Relaxed surfaces of AgBi3 (R-3m)

Miller indices refer to the conventional cell with roughly a = 4.4 Å, c = 20.9 Å. A slab's termination, or an adsorbate's site, needn't be the most stable one. Unless it was free, the lattice is the bulk crystal's, which may come from another functional.

A (10-14) slab (5 Ag and 15 Bi atoms), relaxed in r2SCAN+rVV10:
20
Lattice="4.4289 0 0 0 8.5684 0 0 0 27.0767" pbc="T T F"
Bi 2.214 2.197 7.12
Bi 0 4.595 7.272
Ag 2.214 6.488 7.43
Bi 0 8.423 7.708
Bi 2.214 2.007 10.165
Bi 0 4.36 10.342
Bi 2.214 6.698 10.379
Ag 0 0.092 10.522
Bi 0 0.411 13.345
Ag 2.214 2.289 13.538
Bi 2.214 6.573 13.538
Bi 0 4.168 13.731
Ag 0 4.487 16.555
Bi 0 0.218 16.735
Bi 2.214 6.448 16.698
Bi 2.214 2.572 16.912
Bi 0 4.723 19.369
Ag 2.214 6.659 19.647
Bi 0 8.552 19.804
Bi 2.214 2.382 19.957

A (10-11) slab (10 Ag and 30 Bi atoms), relaxed in r2SCAN+rVV10 with the first 22 atoms held:
40
Lattice="7.335 0 0 2.6742 8.4445 0 0 0 33.3144" pbc="T T F"
Bi 3.598 3.506 11.991
Bi 4.936 7.728 11.991
Bi 5.005 0.738 12.886
Bi 6.342 4.96 12.886
Bi 7.748 2.192 13.782
Bi 9.085 6.414 13.782
Ag 2.674 3.799 14.772
Ag 4.011 8.021 14.772
Bi 3.598 1.183 15.761
Bi 4.936 5.406 15.761
Bi 6.342 2.637 16.657
Bi 7.679 6.86 16.657
Bi 1.75 4.091 17.553
Bi 3.087 8.314 17.553
Ag 2.674 1.476 18.543
Ag 4.011 5.698 18.543
Bi 4.936 3.083 19.532
Bi 6.273 7.305 19.532
Bi 6.342 0.315 20.428
Bi 7.679 4.537 20.428
Bi 1.75 1.769 21.324
Bi 3.087 5.991 21.324
Bi 1.495 2.3 8.09
Bi 2.195 6.02 8.103
Bi 4.196 3.53 8.916
Bi 6.099 7.235 8.895
Ag 3.491 8.246 9.314
Bi 5.547 0.745 9.771
Bi 7.485 4.549 9.863
Ag 1.284 1.955 11.013
Ag 2.509 6.149 10.978
Ag 4.065 3.32 22.302
Ag 5.513 7.57 22.336
Bi 5.198 0.726 23.452
Bi 7.136 4.53 23.544
Ag 4.532 5.474 24.001
Bi 1.152 1.744 24.398
Bi 9.258 6.485 24.419
Bi 3.853 2.975 25.225
Bi 5.828 7.7 25.212

A (11-23) slab (14 Ag and 42 Bi atoms), relaxed in r2SCAN+rVV10 with the first 22 atoms held:
56
Lattice="7.335 0 0 2.6742 15.1073 0 0 0 29.2146" pbc="T T F"
Bi 3.737 3.234 12.051
Bi 5.074 10.787 12.051
Ag 4.661 0.473 12.5
Ag 5.998 8.027 12.5
Bi 6.922 5.267 12.948
Bi 8.259 12.82 12.948
Bi 0.993 2.421 13.553
Bi 2.33 9.975 13.553
Bi 3.737 7.129 14.159
Bi 5.074 14.683 14.159
Ag 4.661 4.369 14.607
Ag 5.998 11.922 14.607
Bi 5.585 1.608 15.055
Bi 6.922 9.162 15.055
Bi 8.328 6.316 15.661
Bi 9.665 13.87 15.661
Bi 2.399 3.47 16.267
Bi 3.737 11.024 16.267
Ag 3.324 0.71 16.715
Ag 4.661 8.264 16.715
Bi 5.585 5.503 17.163
Bi 6.922 13.057 17.163
Bi 5.11 13.111 6.861
Bi 6.989 10.909 7.619
Bi 5.324 1.402 8.02
Bi 6.254 6.5 8.362
Bi 2.422 12.362 8.398
Bi 3.267 9.49 8.778
Bi 2.445 2.557 9.228
Ag 5.191 4.008 9.337
Bi 5.807 14.647 9.37
Ag 5.906 9.151 9.77
Bi 1.133 5.57 10.211
Ag 8.536 14.359 10.173
Ag 7.32 11.722 10.37
Bi 6.759 1.949 10.729
Bi 4.269 6.403 10.768
Bi 8.58 8.649 10.914
Bi 3.647 13.528 11.544
Bi 8.348 10.316 17.67
Bi 0.742 0.088 18.301
Bi 5.053 2.334 18.447
Bi 2.563 6.789 18.486
Ag 4.676 12.123 18.845
Bi 0.853 3.167 19.004
Ag 3.46 9.485 19.041
Ag 6.09 14.693 19.445
Bi 6.188 9.197 19.845
Ag 4.131 4.729 19.878
Bi 6.877 6.18 19.986
Bi 8.728 14.354 20.437
Bi 2.239 11.483 20.817
Bi 3.067 2.237 20.853
Bi 3.998 7.335 21.195
Bi 5.007 12.936 21.596
Bi 6.886 10.734 22.354

A (01-12) slab (10 Ag and 30 Bi atoms), relaxed in r2SCAN+rVV10 with the first 20 atoms held:
40
Lattice="4.4289 0 0 0 14.67 0 0 0 32.4347" pbc="T T F"
Bi 0 6.922 12.533
Bi 0 14.257 12.533
Bi 2.214 3.737 12.712
Bi 2.214 11.072 12.712
Bi 2.214 0.993 14.42
Ag 0 4.661 14.42
Bi 2.214 8.328 14.42
Ag 0 11.996 14.42
Bi 2.214 5.585 16.128
Bi 2.214 12.92 16.128
Bi 0 2.399 16.307
Bi 0 9.734 16.307
Ag 2.214 3.324 18.015
Bi 0 6.991 18.015
Ag 2.214 10.659 18.015
Bi 0 14.326 18.015
Bi 0 4.248 19.723
Bi 0 11.583 19.723
Bi 2.214 1.062 19.902
Bi 2.214 8.397 19.902
Bi 0 6.99 7.024
Bi 2.214 11.118 7.178
Bi 2.214 8.37 8.611
Bi 0 12.217 8.982
Bi 0 5.014 9.342
Ag 0 0.612 9.797
Bi 2.214 2.453 9.883
Ag 2.214 13.792 10.681
Ag 2.214 6.146 10.837
Bi 0 9.79 10.96
Bi 2.214 12.929 21.598
Ag 0 2.078 21.661
Ag 0 9.523 21.769
Bi 2.214 4.249 22.018
Bi 2.214 7.272 22.818
Ag 2.214 1.561 23.263
Bi 0 14.414 23.524
Bi 2.214 11.166 24.343
Bi 0 8.636 24.477
Bi 0 12.613 25.93

A (11-26) slab (7 Ag and 21 Bi atoms), relaxed in r2SCAN+rVV10 with the first 12 atoms held:
28
Lattice="7.6711 0 0 2.557 8.1779 0 0 0 26.6996" pbc="T T F"
Bi 5.114 2.211 10.953
Bi 6.393 6.732 11.232
Bi 7.671 3.872 12.023
Ag 8.95 7.961 12.023
Bi 1.279 1.012 12.815
Bi 2.557 5.533 13.093
Bi 3.836 2.673 13.885
Ag 5.114 6.762 13.885
Bi 7.671 7.99 14.676
Bi 6.393 4.334 14.955
Bi 7.671 1.473 15.746
Ag 8.95 5.562 15.746
Bi 7.171 2.436 6.964
Bi 4.46 1.067 8.055
Bi 5.32 4.336 8.546
Bi 7.9 6.27 8.578
Bi 1.545 3.187 9.025
Ag 7.225 0.766 9.36
Ag 2.301 0.689 10.111
Bi 3.167 6.333 10.107
Bi 3.753 6.68 16.67
Bi 3.015 3.357 16.853
Bi 3.891 0.204 17.539
Ag 8.048 3.887 17.77
Ag 5.408 4.589 17.838
Bi 6.396 1.636 18.664
Bi 7.35 6.145 19.427
Bi 2.554 7.145 19.432
